Relaxed point defects in Mg3SSe2 (I-4m2)

Each is one defect in a periodic cell, named by the atoms that it adds and removes. Nearby atoms may have rearranged, and its site needn't be the most stable one. Unless it was free, the lattice is the bulk crystal's, which may come from another functional.

One S vacancy (Mg27S8Se18, charge +2), relaxed in r2SCAN+rVV10:
53
Lattice="-6.1931 -6.1931 -8.732 -6.1931 6.1931 -8.732 6.1931 -6.1931 -8.732" pbc="T T T"
Mg -4.149 -6.196 -21.788
Se -2.039 -10.282 -20.323
Se -2.068 -6.194 -20.343
Se -6.189 -2.062 -20.335
Se -2.034 -2.104 -20.32
Mg -2.108 -8.217 -18.814
Mg -2.108 -4.171 -18.814
Mg -6.192 -4.132 -18.81
S -4.134 -8.25 -17.463
S -4.133 -4.136 -17.463
S -8.199 -0.001 -17.411
S -4.183 0 -17.411
Mg -4.132 -6.193 -16.112
Mg 0 -6.195 -16.124
Mg -8.222 -2.107 -16.116
Mg -4.166 -2.106 -16.116
Mg 0.002 -9.76 -15.759
Mg -0.004 -2.628 -15.761
Se -2.056 -6.194 -14.599
Se -6.194 -2.066 -14.598
Se -10.294 -2.037 -14.618
Se -2.099 -2.036 -14.612
Mg -2.082 -8.28 -13.097
Mg 2.089 -8.281 -13.099
Mg -6.193 -4.142 -13.142
Mg -2.087 -4.108 -13.097
Mg 2.084 -4.109 -13.101
Mg -6.193 -0.001 -13.102
Mg -2.044 0 -13.053
Se -4.157 -4.092 -11.586
Se 0 -4.134 -11.603
Se -4.126 -0.002 -11.61
Se 0.001 -0.001 -11.576
Se -4.153 4.087 -11.588
Mg -3.58 -6.196 -10.436
Mg 3.579 -6.193 -10.441
Mg 0.002 -6.194 -10.081
Mg 0.001 -2.063 -10.079
Mg -4.084 -2.025 -10.08
Mg -4.084 2.021 -10.081
S -6.193 -2.007 -8.795
S -6.193 2.002 -8.795
S -2.057 -2.059 -8.732
S -2.057 2.055 -8.731
Mg -2.025 -4.089 -7.384
Mg 2.03 -4.087 -7.384
Mg -2.059 -0.002 -7.38
Se -4.095 -4.16 -5.883
Se 4.1 -4.159 -5.882
Se 0.002 -4.128 -5.866
Se -4.136 -0.003 -5.869
Se 0.001 -0.001 -5.885
Mg 0.003 -2.052 -4.41

One S vacancy (Mg27S8Se18, charge -2), relaxed in r2SCAN+rVV10:
53
Lattice="-6.1931 -6.1931 -8.732 -6.1931 6.1931 -8.732 6.1931 -6.1931 -8.732" pbc="T T T"
Se -8.234 -4.109 -23.256
Mg -4.146 -6.161 -21.862
Se -2.073 -6.185 -20.352
Se -6.155 -2.062 -20.292
Mg -2.02 -8.327 -18.834
Mg -6.199 -4.131 -18.789
Mg -2.03 -4.1 -18.842
S -4.105 -8.271 -17.474
S -4.11 -4.147 -17.473
S -4.117 -0.029 -17.46
Mg 0.242 -1.945 -16.457
Mg -0.244 -10.438 -16.444
Mg -4.099 -6.212 -16.122
Mg 0.001 -6.194 -16.081
Mg -4.073 -2.069 -16.114
Mg -8.361 -2.034 -16.12
Se 1.938 -10.319 -14.696
Se -6.189 -2.08 -14.654
Se -1.936 -2.068 -14.7
Se -2.065 -6.168 -14.577
Se 2.035 -2.082 -14.528
Mg 2.126 -8.297 -13.064
Mg -2.03 -8.239 -13.074
Mg -6.167 -4.134 -13.102
Mg -2.121 -4.09 -13.069
Mg 2.036 -4.147 -13.074
Mg -6.193 -0.002 -13.137
Mg -2.049 -0.034 -13.132
Se -4.123 -8.249 -11.677
Se -0.034 -4.131 -11.563
Se -4.12 -0.011 -11.619
Se -0.002 -0.002 -11.566
Se 4.177 -8.121 -11.487
Se -4.173 -4.269 -11.491
Mg -4.162 -2.097 -10.111
Mg 0.006 -2.065 -10.057
Mg -4.172 2.131 -10.103
Mg 0.002 -6.193 -10.033
Mg -4.431 -6.485 -9.743
Mg 4.439 -5.905 -9.731
S -6.185 -1.963 -8.751
S -6.2 1.961 -8.751
S -2.076 -6.167 -8.73
S -2.083 -2.049 -8.741
S -2.088 2.074 -8.741
Mg 2.167 -4.162 -7.387
Mg -2.121 -4.127 -7.382
Mg -2.092 0.016 -7.389
Se -0.006 -4.117 -5.92
Se 0.001 -0.003 -5.921
Se -4.126 -0.027 -5.843
Mg -0.024 -2.063 -4.367
Se -2.063 2.05 -2.943

One Se vacancy (Mg27S9Se17, charge -2, atomic moments summing to 0.5 μB), relaxed in r2SCAN+rVV10:
53
Lattice="-6.1931 -6.1931 -8.732 -6.1931 6.1931 -8.732 6.1931 -6.1931 -8.732" pbc="T T T"
Mg -4.645 -6.267 -21.581
Se -2.179 -6.185 -20.365
Se -10.319 -2.063 -20.341
Se -6.191 -2.142 -20.279
Se -2.063 -2.057 -20.341
Mg -6.241 -4.544 -18.993
Mg -2.084 -8.24 -18.834
Mg -2.089 -4.139 -18.83
S -8.276 -4.104 -17.464
S -4.14 -4.1 -17.5
Mg -4.155 -6.186 -16.201
Mg 0.009 -10.318 -16.079
Mg 0.004 -6.193 -16.117
Mg -8.263 -2.059 -16.116
Mg -4.102 -2.067 -16.111
Mg -0.004 -2.068 -16.078
Se -2.076 -6.187 -14.619
Se -6.184 -2.052 -14.603
Se -10.316 -2.027 -14.607
Se -2.057 -1.98 -14.562
Se -10.325 1.98 -14.563
Mg -2.015 -8.289 -13.104
Mg 2.019 -8.296 -13.105
Mg -6.19 -4.134 -13.117
Mg -2.013 -4.091 -13.104
Mg 2.02 -4.096 -13.104
Mg -6.192 -0.001 -13.051
Mg -1.547 0.074 -12.853
Se -4.125 -4.138 -11.609
Se 4.132 -4.133 -11.61
Se -4.01 -0.009 -11.634
Se 0.003 -4.055 -11.545
Mg 0.056 -1.655 -10.258
Mg -4.121 -6.198 -10.087
Mg 0.002 -6.196 -10.147
Mg 4.126 -6.19 -10.086
Mg -4.098 -2.055 -10.1
Mg -4.102 2.045 -10.101
S -6.187 -2.066 -8.758
S -2.049 -2.098 -8.769
S -6.194 2.066 -8.757
S -6.19 -6.193 -8.738
S -2.058 -6.191 -8.745
S 2.062 -6.2 -8.745
S 2.091 -2.095 -8.731
Mg -2.032 -0.012 -7.469
Mg -2.086 -4.131 -7.378
Mg 2.074 -4.14 -7.383
Se 4.126 -4.165 -5.876
Se -0.004 -4.143 -5.87
Se -4.11 -0.006 -5.886
Se 0.003 -0.002 -5.893
Mg 0.002 -2.062 -4.384

One Se vacancy (Mg27S9Se17, charge -1, atomic moments summing to 0.2 μB), relaxed in r2SCAN+rVV10:
53
Lattice="-6.1931 -6.1931 -8.732 -6.1931 6.1931 -8.732 6.1931 -6.1931 -8.732" pbc="T T T"
Se -4.149 -4.244 -23.259
Mg -4.51 -6.318 -21.518
Se -2.133 -6.186 -20.335
Se -10.31 -2.066 -20.33
Se -2.073 -2.059 -20.331
Mg -6.276 -4.274 -19.116
Mg -2.082 -8.247 -18.82
Mg -2.099 -4.132 -18.82
S -8.228 -4.13 -17.488
S -4.214 -4.129 -17.544
S -8.262 0.006 -17.446
S -4.118 -0.005 -17.445
Mg -4.15 -6.18 -16.168
Mg 0.012 -10.33 -16.081
Mg 0.003 -6.195 -16.137
Mg -8.256 -2.072 -16.104
Mg -4.101 -2.082 -16.098
Mg -0.008 -2.061 -16.081
Se -2.082 -6.184 -14.653
Se -6.191 -6.193 -14.615
Se -6.181 -2.065 -14.598
Se -10.326 -2.036 -14.594
Se -2.052 2.028 -14.587
Se -2.039 -1.955 -14.526
Mg -2.041 -8.264 -13.122
Mg 2.048 -8.286 -13.128
Mg -6.191 -4.133 -13.094
Mg -2.043 -4.107 -13.13
Mg 2.047 -4.126 -13.125
Mg -6.19 0.001 -13.075
Mg -1.672 0.108 -12.778
Se 0.006 -8.194 -11.611
Se 0 -4.196 -11.614
Se -4.115 -4.137 -11.6
Se 4.121 -4.129 -11.6
Se -4.055 -0.009 -11.602
Mg 0.085 -1.916 -10.401
Mg -4.119 -6.199 -10.083
Mg 0.003 -6.194 -10.056
Mg 4.125 -6.189 -10.083
Mg -4.091 -2.063 -10.089
Mg -4.107 2.052 -10.085
S -1.972 -2.063 -8.818
S 2.034 -2.06 -8.763
S -6.18 -2.081 -8.746
S -6.203 2.077 -8.746
Mg -2.085 -4.11 -7.368
Mg 2.071 -4.119 -7.372
Mg -2.039 -0.014 -7.437
Se -0.005 -4.125 -5.867
Se -4.107 -0.017 -5.921
Mg 0.003 -2.058 -4.361
S 0.003 -0.002 -0.008

One Mg vacancy (Mg26S9Se18, charge -2), relaxed in r2SCAN+rVV10:
53
Lattice="-6.1931 -6.1931 -8.732 -6.1931 6.1931 -8.732 6.1931 -6.1931 -8.732" pbc="T T T"
Mg -4.111 -6.209 -21.83
Se -6.193 -6.192 -20.321
Se -2.053 -6.197 -20.328
Se -6.194 -2.06 -20.32
Se -2.054 -2.058 -20.327
Mg -2.065 -8.328 -18.863
Mg -6.194 -4.126 -18.789
Mg -2.062 -4.128 -18.837
S -4.122 -8.245 -17.46
S 0.001 -8.247 -17.459
S -4.112 -4.126 -17.482
S -8.261 -0.006 -17.458
S -4.123 -0.005 -17.461
Mg 0.003 -10.321 -16.139
Mg -4.202 -6.184 -16.063
Mg 0 -6.193 -16.109
Mg -8.184 -2.068 -16.061
Mg -4.2 -2.067 -16.065
Mg 0.002 -2.061 -16.11
Se -2.062 -10.32 -14.612
Se -2.062 -6.181 -14.612
Se -6.193 -6.086 -14.579
Se -6.191 -2.163 -14.582
Se -2.06 -2.072 -14.614
Mg -6.191 -0.108 -13.172
Mg -2.081 -8.237 -13.1
Mg 2.081 -8.237 -13.098
Mg -2.08 -0.016 -13.1
Mg -2.157 -4.126 -13.035
Mg 2.155 -4.126 -13.032
Se -8.19 -4.127 -11.615
Se -4.194 -4.127 -11.614
Se -0.001 -4.125 -11.604
Se -4.136 -0.004 -11.595
Se -4.137 4.135 -11.594
Mg 0 -6.173 -10.068
Mg -4.124 -6.119 -10.131
Mg 4.127 -6.119 -10.132
Mg -4.123 -2.135 -10.13
Mg 0.001 -2.078 -10.066
Mg -4.13 2.065 -10.105
S -2.068 -2.053 -8.726
S -6.192 2.066 -8.74
S -2.081 2.067 -8.747
S -6.192 6.185 -8.729
Mg -2.043 -4.126 -7.388
Mg 2.045 -4.125 -7.39
Mg -1.992 0.009 -7.328
Se -4.128 -4.126 -5.877
Se 0.002 -4.126 -5.854
Se -4.132 0.013 -5.879
Se -4.131 4.121 -5.879
Mg 0.001 -1.95 -4.439

One Mg vacancy (Mg26S9Se18, charge -1, atomic moments summing to 0.6 μB), relaxed in r2SCAN+rVV10:
53
Lattice="-6.1931 -6.1931 -8.732 -6.1931 6.1931 -8.732 6.1931 -6.1931 -8.732" pbc="T T T"
Mg -4.118 -6.197 -21.829
Se -2.03 -10.298 -20.287
Se -2.055 -6.185 -20.333
Se -6.191 -2.06 -20.326
Se -2.047 -2.057 -20.336
Mg -2.058 -8.24 -18.811
Mg -6.193 -4.126 -18.802
Mg -2.058 -4.122 -18.836
S -4.114 -4.129 -17.488
S -4.125 -0.006 -17.466
S 0.001 -8.246 -17.443
S 0.002 -0.008 -17.443
Mg 0.002 -10.32 -16.113
Mg -4.201 -6.183 -16.08
Mg 0.007 -6.18 -16.106
Mg -8.186 -2.069 -16.081
Mg -4.208 -2.083 -16.077
Mg -0.005 -2.074 -16.107
Se -2.068 -6.201 -14.627
Se -6.179 -6.065 -14.558
Se -6.205 -2.183 -14.562
Se -10.318 -2.053 -14.626
Se -2.077 -2.06 -14.621
Mg -6.199 -0.096 -13.17
Mg -2.073 -8.249 -13.098
Mg 2.079 -8.247 -13.096
Mg -2.144 -4.134 -13.125
Mg 2.143 -4.12 -13.123
Mg -2.077 -0.006 -13.098
Se -4.163 -4.148 -11.556
Se -0.001 -4.126 -11.624
Se -4.144 -0.005 -11.604
Se -0.002 0.001 -11.594
Se -4.136 4.125 -11.6
Mg -4.133 -6.205 -10.081
Mg 0.004 -6.185 -10.08
Mg 4.147 -6.186 -10.092
Mg -4.143 -2.068 -10.092
Mg -0.003 -2.067 -10.08
Mg -4.133 2.06 -10.104
S -2.078 2.07 -8.755
S -2.058 -6.19 -8.733
S -2.066 -2.053 -8.732
S 2.059 -2.062 -8.733
S -6.192 2.066 -8.74
Mg -2.044 -4.122 -7.38
Mg 2.046 -4.129 -7.382
Mg -1.982 0.024 -7.342
Se -4.123 -4.125 -5.878
Se 0.002 -4.126 -5.859
Se 4.126 -4.128 -5.88
Se -4.115 -0.001 -5.888
Mg 0.009 -1.962 -4.439

One interstitial S atom (Mg27S10Se18, charge -2), relaxed in r2SCAN+rVV10:
55
Lattice="-6.1931 -6.1931 -8.732 -6.1931 6.1931 -8.732 6.1931 -6.1931 -8.732" pbc="T T T"
Mg -4.118 -6.22 -21.821
Se -6.176 -6.201 -20.306
Se -2.067 -6.168 -20.293
Se -6.21 -2.084 -20.315
Mg -2.066 -8.278 -18.846
Mg -6.233 -4.163 -18.8
Mg -2.065 -4.012 -18.751
S -0.014 -8.274 -17.475
S -4.313 -4.324 -17.449
S -2.066 -2.087 -17.445
S -8.259 -0.022 -17.439
Mg 0.014 -10.305 -16.112
Mg -4.147 -6.25 -16.103
Mg 0.014 -6.25 -16.101
Mg -8.258 -2.078 -16.072
Mg -3.996 -2.083 -16.148
Mg -0.136 -2.083 -16.146
Se -2.067 -6.219 -14.592
Se -6.16 -2.083 -14.616
Se -2.066 -2.075 -14.258
Mg 2.018 -8.278 -13.153
Mg -2.066 -8.276 -13.091
Mg -6.208 -4.137 -13.089
Mg 2.076 -4.135 -13.088
Mg -6.209 -0.028 -13.089
Mg -2.067 -4.182 -13.02
Mg -2.066 0.031 -13.016
Se -4.148 -4.151 -11.576
Se 0.015 -4.152 -11.577
Se 4.127 -4.196 -11.561
Se -4.15 -0.006 -11.576
Se -4.115 4.111 -11.583
Mg -4.092 -6.193 -10.073
Mg -0.041 -6.194 -10.075
Mg -4.14 -2.079 -10.085
Mg 0.006 -2.081 -10.084
Mg -4.092 2.032 -10.068
Mg 4.126 -6.362 -10.028
S -6.014 -6.039 -8.725
S 1.881 -6.039 -8.726
S -2.068 -2.082 -8.724
S 2.074 -2.082 -8.743
S -6.011 1.868 -8.717
S -2.066 2.054 -8.7
Mg -2.066 -4.151 -7.358
Mg 2.047 -4.112 -7.38
Mg -2.067 -0.014 -7.356
Se -4.141 -4.162 -5.876
Se 0.01 -4.162 -5.876
Se 4.127 -4.135 -5.869
Se -4.139 -0.005 -5.87
Se 0.006 -0.006 -5.871
Se -4.164 4.112 -5.884
Mg 0.044 -2.085 -4.422
Se -2.065 -2.092 -3.187

One interstitial Se atom (Mg27S9Se19, charge -2), loosely relaxed in r2SCAN+rVV10:
55
Lattice="-6.1931 -6.1931 -8.732 -6.1931 6.1931 -8.732 6.1931 -6.1931 -8.732" pbc="T T T"
Mg -4.124 -6.209 -21.823
Se -6.174 -6.195 -20.311
Se -2.066 -6.198 -20.307
Se -10.305 -2.078 -20.318
Se -6.213 -2.081 -20.317
Mg -2.067 -8.283 -18.833
Mg -6.242 -4.162 -18.804
Mg -2.063 -4.082 -18.791
S -0.014 -8.273 -17.479
S -4.34 -4.35 -17.447
Se -2.065 -2.094 -17.44
S -8.258 -0.019 -17.435
Mg 0.019 -10.3 -16.114
Mg -4.154 -6.262 -16.097
Mg 0.019 -6.261 -16.096
Mg -8.258 -2.075 -16.081
Mg -4.056 -2.09 -16.095
Mg -0.072 -2.088 -16.097
Se -2.068 -6.218 -14.594
Se -6.183 -2.087 -14.595
Se -2.065 -2.073 -14.217
Mg 2.013 -8.278 -13.158
Mg -2.066 -8.274 -13.095
Mg -6.202 -4.149 -13.084
Mg 2.069 -4.146 -13.084
Mg -6.203 -0.019 -13.092
Mg -2.068 -4.19 -13.01
Mg -2.066 0.048 -13.013
Se 4.126 -4.178 -11.573
Se -4.15 -4.148 -11.576
Se 0.016 -4.149 -11.576
Se -4.152 -0.001 -11.581
Mg 4.124 -6.307 -10.073
Mg -4.083 -6.188 -10.077
Mg -0.049 -6.189 -10.078
Mg -4.14 -2.072 -10.091
Mg 0.004 -2.074 -10.091
Mg -4.08 2.033 -10.074
S -5.992 -6.024 -8.725
S 1.859 -6.024 -8.726
S -2.068 -2.074 -8.729
S 2.072 -2.082 -8.748
S -5.981 1.842 -8.715
S -2.066 2.059 -8.697
Mg -2.066 -4.143 -7.363
Mg 2.042 -4.107 -7.382
Mg -2.068 -0.01 -7.356
Se -4.14 -4.16 -5.878
Se 0.008 -4.162 -5.879
Se 4.127 -4.129 -5.876
Se -4.137 -0.004 -5.867
Se 0.004 -0.005 -5.869
Se -4.14 4.109 -5.863
Mg 0.049 -2.086 -4.427
Se -2.066 -2.1 -3.216

S in place of one Mg atom (Mg26S10Se18, charge -2), loosely relaxed in r2SCAN+rVV10:
54
Lattice="-6.1931 -6.1931 -8.732 -6.1931 6.1931 -8.732 6.1931 -6.1931 -8.732" pbc="T T T"
S -5.325 -4.132 -23.272
Mg -4.32 -5.999 -21.964
Se -2.218 -6.218 -20.31
Se -6.27 -2.083 -20.283
Se -2.215 -2.039 -20.311
Mg -1.997 -8.245 -18.791
Mg -6.273 -4.13 -18.777
Mg -2.139 -4.128 -18.838
S -4.12 -8.255 -17.481
S -0.018 -8.208 -17.481
S -0.09 -4.126 -17.454
S -0.02 -0.047 -17.482
S -4.198 -4.13 -17.424
Mg -0.052 -6.238 -16.159
Mg -0.054 -2.015 -16.158
Mg -4.153 -6.218 -16.095
Mg -8.344 -2.029 -16.126
Mg -4.156 -2.041 -16.095
Se -1.969 -10.323 -14.57
Se -2.102 -6.2 -14.581
Se 2.002 -6.235 -14.602
Se -2.105 -2.059 -14.581
Se -6.266 -2.044 -14.629
Se 2 -2.024 -14.602
Se -9.133 2.063 -14.423
Mg 1.874 -8.455 -13.234
Mg -2.146 -8.311 -13.088
Mg -6.242 -4.128 -13.115
Mg -2.098 -4.129 -13.095
Mg 2.059 -4.13 -13.139
Mg -6.357 0.052 -13.113
Mg -2.149 0.052 -13.087
Se -4.17 -4.128 -11.62
Se -0.004 -4.13 -11.604
Se 4.094 -4.128 -11.604
Se -4.248 0.006 -11.621
Se -0.079 0.015 -11.551
Se -4.245 4.124 -11.621
Mg -4.254 -6.2 -10.087
Mg 0.053 -6.226 -10.138
Mg 4.195 -6.206 -10.061
Mg -4.252 -2.055 -10.086
Mg 0.054 -2.035 -10.137
Mg -4.243 2.065 -10.102
S -2.055 -6.252 -8.882
S -2.053 -2.008 -8.881
S 2.072 -6.198 -8.75
S -2.171 2.064 -8.719
Mg -1.714 -4.13 -7.767
Mg 2.297 -4.131 -7.416
Mg -2.149 -0.037 -7.394
Se 0.222 -4.129 -5.946
Se -0.07 -0.019 -5.898
Mg -0.16 -2.115 -4.382

S in place of one Mg atom (Mg26S10Se18, charge -4), loosely relaxed in r2SCAN+rVV10:
54
Lattice="-6.1931 -6.1931 -8.732 -6.1931 6.1931 -8.732 6.1931 -6.1931 -8.732" pbc="T T T"
Mg -4.116 -6.122 -21.792
Se -2.063 -6.173 -20.312
Se -6.19 -6.118 -20.261
Mg -1.894 -8.35 -18.991
Mg -2.079 -4.111 -18.816
Mg -6.193 -4.05 -18.73
S -3.736 -8.112 -17.626
S -0.002 -12.32 -17.409
S 0.001 -8.23 -17.437
S -8.27 -4.083 -17.419
S -4.117 -4.083 -17.415
S 0 -4.095 -17.442
Mg -0.001 -10.246 -16.057
Mg -0.002 -6.184 -16.082
Mg -8.191 -1.961 -16.079
Mg -4.194 -1.961 -16.077
Mg 0.002 -2.013 -16.095
Mg -4.423 -6.194 -15.903
Se -2.089 -10.22 -14.556
Se -2.082 -6.115 -14.578
Se -6.193 -2.199 -14.641
Se -10.328 -1.998 -14.589
Se -2.055 -1.993 -14.589
S -6.197 -5.633 -14.227
Se -6.199 1.806 -14.182
Mg -2.073 0.073 -13.058
Mg 2.087 -8.152 -13.029
Mg -2.091 -8.148 -13.03
Mg -2.124 -4.063 -12.994
Mg 2.126 -4.067 -12.995
Mg -6.193 -0.317 -13.049
Se -8.154 -4.166 -11.692
Se -4.235 -4.162 -11.698
Se -4.129 0.022 -11.582
Se -4.161 -8.18 -11.541
Se 4.158 -8.184 -11.542
Se -0.002 -8.131 -11.5
Se 0.001 -3.97 -11.514
Mg -4.3 -2.155 -10.262
Mg -4.095 -6.037 -10.077
Mg 4.09 -6.042 -10.073
Mg -4.115 2.085 -10.086
Mg 0.002 -6.022 -9.977
Mg 0.002 -1.951 -9.81
S -2.456 -1.923 -8.9
S -2.064 -6.022 -8.64
S 2.063 -6.019 -8.632
Mg -1.873 -3.819 -7.293
Mg 1.869 -3.815 -7.287
Se -0.004 -1.961 -7.254
Mg -1.777 -0.004 -7.179
Se -4.106 -4.029 -5.824
Se -4.111 0.074 -5.849
Mg -0.002 -1.741 -4.591

S in place of one Mg atom (Mg26S10Se18, charge +1, atomic moments summing to 0.6 μB), relaxed in r2SCAN+rVV10:
54
Lattice="-6.1931 -6.1931 -8.732 -6.1931 6.1931 -8.732 6.1931 -6.1931 -8.732" pbc="T T T"
Mg -4.143 -6.196 -21.827
Se -2.071 -6.227 -20.33
Se -6.197 -2.05 -20.316
Se -2.073 -2.036 -20.325
Mg -6.198 -4.129 -18.858
Mg -2.027 -4.133 -18.87
Mg -2.052 -8.261 -18.775
S -4.107 -4.131 -17.537
S -0.008 -4.132 -17.469
S -0.006 -8.244 -17.413
S -8.244 -0.014 -17.411
S -4.136 -0.004 -17.427
S -0.005 -0.016 -17.412
Mg -4 -6.155 -16.195
Mg -8.418 -2.115 -16.191
Mg -3.995 -2.103 -16.2
Mg -0.002 -10.323 -16.084
Mg -0.015 -6.175 -16.086
Mg -0.012 -2.088 -16.087
Se -6.201 -2.164 -14.759
Se -6.206 -6.083 -14.745
Se -2.072 -6.171 -14.574
Se 2.04 -6.175 -14.574
Se -2.069 -2.089 -14.576
Se 2.044 -2.087 -14.576
S -5.988 -4.12 -13.53
Mg -2.058 -8.255 -13.093
Mg 2.05 -8.258 -13.093
Mg -2.057 -0.004 -13.096
Mg -2.036 -4.129 -13.041
Mg 2.063 -4.13 -13.043
Mg -6.198 -0.007 -13.043
Se -4.129 -8.222 -11.593
Se -4.13 -0.036 -11.597
Se -0.004 -0.014 -11.587
Se -4.032 -4.129 -11.464
Se 0.012 -4.129 -11.524
Se 4.092 -4.133 -11.52
Mg 0.001 -6.207 -10.055
Mg 0 -2.049 -10.056
Mg -4.185 2.063 -10.143
Mg -4.142 -6.21 -10.015
Mg 4.141 -6.193 -10.041
Mg -4.141 -2.046 -10.016
S -2.103 2.065 -8.812
S 2.057 -2.058 -8.696
S -2.05 -2.045 -8.679
Mg -2.226 0.055 -7.455
Mg -2.076 -4.126 -7.35
Mg 2.077 -4.127 -7.355
Se -4.129 -4.13 -5.858
Se 4.127 -4.129 -5.855
Se 0.002 -4.124 -5.845
Mg -0.006 -2.052 -4.304

S in place of one Mg atom (Mg26S10Se18, charge -1, atomic moments summing to 0.6 μB), relaxed in r2SCAN+rVV10:
54
Lattice="-6.1931 -6.1931 -8.732 -6.1931 6.1931 -8.732 6.1931 -6.1931 -8.732" pbc="T T T"
S -5.592 -4.126 -23.109
Mg -4.285 -6.148 -21.915
Se -2.167 -6.221 -20.347
Se -6.252 -2.079 -20.286
Mg -2.12 -4.129 -18.866
Mg -1.984 -8.263 -18.796
Mg -6.251 -4.129 -18.773
S -4.115 -8.249 -17.495
S -0.011 -8.241 -17.451
S -4.167 -4.13 -17.459
S -0.076 -4.128 -17.494
S -0.01 -0.018 -17.451
Mg -0.053 -6.225 -16.187
Mg -0.053 -2.033 -16.185
Mg -4.139 -6.204 -16.114
Mg -4.139 -2.056 -16.114
Mg -8.311 -2.047 -16.128
Se -2.088 -6.192 -14.601
Se -6.235 -2.059 -14.642
Se -2.088 -2.069 -14.601
Se -9.461 2.063 -14.474
Se -2.066 2.06 -14.547
Mg 1.914 -8.298 -13.186
Mg -2.128 -8.252 -13.081
Mg -6.225 -4.129 -13.117
Mg -2.095 -4.13 -13.101
Mg 2.055 -4.128 -13.129
Mg -6.281 0.004 -13.115
Mg -2.131 -0.01 -13.078
Se 4.03 -8.231 -11.617
Se -4.16 -4.128 -11.616
Se -0.007 -4.13 -11.603
Se 4.103 -4.13 -11.616
Se -4.211 -0.007 -11.606
Se -0.063 0.011 -11.552
Se -4.208 4.137 -11.607
Mg -4.243 -6.183 -10.072
Mg 0.043 -6.21 -10.125
Mg 4.211 -6.189 -10.065
Mg -4.244 -2.073 -10.071
Mg 0.041 -2.049 -10.123
Mg -4.213 2.065 -10.108
S -2.055 -6.239 -8.845
S 2.08 -6.206 -8.764
S -2.057 -2.018 -8.843
S -2.145 2.066 -8.734
Mg -1.738 -4.128 -7.723
Mg 2.204 -4.131 -7.459
Mg -2.116 -0.014 -7.398
Se 0.131 -4.13 -5.938
Se -4.185 -0.005 -5.908
Se -0.041 -0.006 -5.911
Se -4.186 4.137 -5.905
Mg -0.084 -2.07 -4.384

S in place of one Mg atom (Mg26S10Se18, charge -3, atomic moments summing to 0.6 μB), loosely relaxed in r2SCAN+rVV10:
54
Lattice="-6.1931 -6.1931 -8.732 -6.1931 6.1931 -8.732 6.1931 -6.1931 -8.732" pbc="T T T"
Mg -4.123 -6.131 -21.79
Se -2.053 -6.183 -20.319
Se -6.193 -6.125 -20.256
Se -10.341 -1.998 -20.271
Se -2.044 -1.997 -20.271
Mg -1.917 -8.368 -18.99
Mg -2.063 -4.12 -18.822
Mg -6.192 -4.052 -18.749
S -3.813 -8.197 -17.624
S 0 -12.323 -17.414
S -0.001 -8.234 -17.449
S -8.275 -4.079 -17.433
S -4.111 -4.078 -17.433
S 0 -4.092 -17.445
Mg -0.001 -10.253 -16.063
Mg 0.001 -6.181 -16.104
Mg -8.201 -1.966 -16.074
Mg -4.185 -1.964 -16.073
Mg 0 -2.011 -16.091
Mg -4.287 -6.124 -15.954
Se -2.08 -10.223 -14.55
Se -2.063 -6.115 -14.578
Se -6.193 -2.227 -14.635
Se -10.328 -2 -14.587
Se -2.058 -1.998 -14.587
Se -6.194 1.841 -14.299
S -6.184 -5.627 -14.209
Mg -6.193 -0.29 -13.09
Mg -2.071 0.065 -13.058
Mg -2.077 -8.154 -13.033
Mg 2.079 -8.157 -13.034
Mg -2.112 -4.054 -12.99
Mg 2.11 -4.055 -12.991
Se -8.151 -4.182 -11.708
Se -4.241 -4.184 -11.713
Se -4.141 0.011 -11.587
Se 0.001 -8.133 -11.504
Se -0.001 -3.963 -11.5
Mg -4.282 -2.177 -10.263
Mg -4.097 -6.046 -10.067
Mg 4.095 -6.046 -10.065
Mg -4.13 2.073 -10.089
Mg -0.001 -6.031 -9.989
Mg -0.002 -1.932 -9.807
S -2.384 -2.013 -8.901
S -2.063 -6.038 -8.641
S 2.06 -6.036 -8.64
Mg -1.928 -3.862 -7.285
Mg 1.925 -3.859 -7.283
Mg -1.907 0.071 -7.223
Se -0.009 -1.642 -7.078
Se -4.115 -4.033 -5.819
Se -4.127 0.077 -5.846
Mg 0.001 -1.788 -4.452

Se in place of one Mg atom (Mg26S9Se19, charge -2), relaxed in r2SCAN+rVV10:
54
Lattice="-6.1931 -6.1931 -8.732 -6.1931 6.1931 -8.732 6.1931 -6.1931 -8.732" pbc="T T T"
Mg -4.184 -6.18 -21.898
Se -2.063 -10.294 -20.358
Se -2.132 -6.171 -20.376
Se -6.191 -2.102 -20.382
Se -2.073 -2.068 -20.375
Mg -2.144 -8.288 -18.902
Mg -2.11 -4.122 -18.863
Mg -6.221 -4.145 -18.832
S -4.153 -4.156 -17.496
S -0.046 -4.102 -17.493
S -8.286 -0.111 -17.513
S -4.161 -0.044 -17.512
S -0.115 -8.155 -17.44
Mg -0.028 -10.313 -16.233
Mg -4.163 -6.228 -16.112
Mg -0.054 -6.121 -16.083
Mg -8.23 -2.063 -16.082
Mg -4.253 -2.083 -16.092
Mg -0.071 -2.033 -16.129
Se -2.069 -6.235 -14.623
Se -6.247 -2.178 -14.611
Se -2.134 -2.127 -14.616
Se -6.122 -6.178 -14.546
Mg -2.072 -8.318 -13.159
Mg 2.071 -8.246 -13.167
Mg -6.283 -0.112 -13.224
Mg -2.143 -0.051 -13.135
Mg -2.325 -4.201 -13.042
Mg 2.096 -4.086 -13.041
Se -4.824 -4.761 -12.475
Se -0.03 -4.149 -11.655
Se -0.061 -0.006 -11.64
Se -4.223 0.068 -11.645
Se -4.117 4.033 -11.648
Se -3.392 -3.762 -10.681
Mg -4.205 -6.168 -10.284
Mg 4.082 -6.124 -10.182
Mg -0.039 -6.208 -10.125
Mg -0.079 -2.084 -10.115
Mg -4.16 2.082 -10.09
Mg -4.155 -1.646 -9.792
S 2.007 -2.077 -8.773
S -2.097 2.078 -8.764
S -1.974 -1.847 -8.543
Mg -2.13 -4.141 -7.562
Mg 1.998 -4.162 -7.447
Mg -1.982 0.185 -7.207
Se -0.079 -4.179 -5.958
Se 4.098 -4.188 -5.957
Se -4.168 -4.114 -5.972
Se -4.163 0.052 -5.89
Se -4.191 4.136 -5.92
Mg 0.005 -2.095 -4.445
S -0.035 -0.013 -0.073
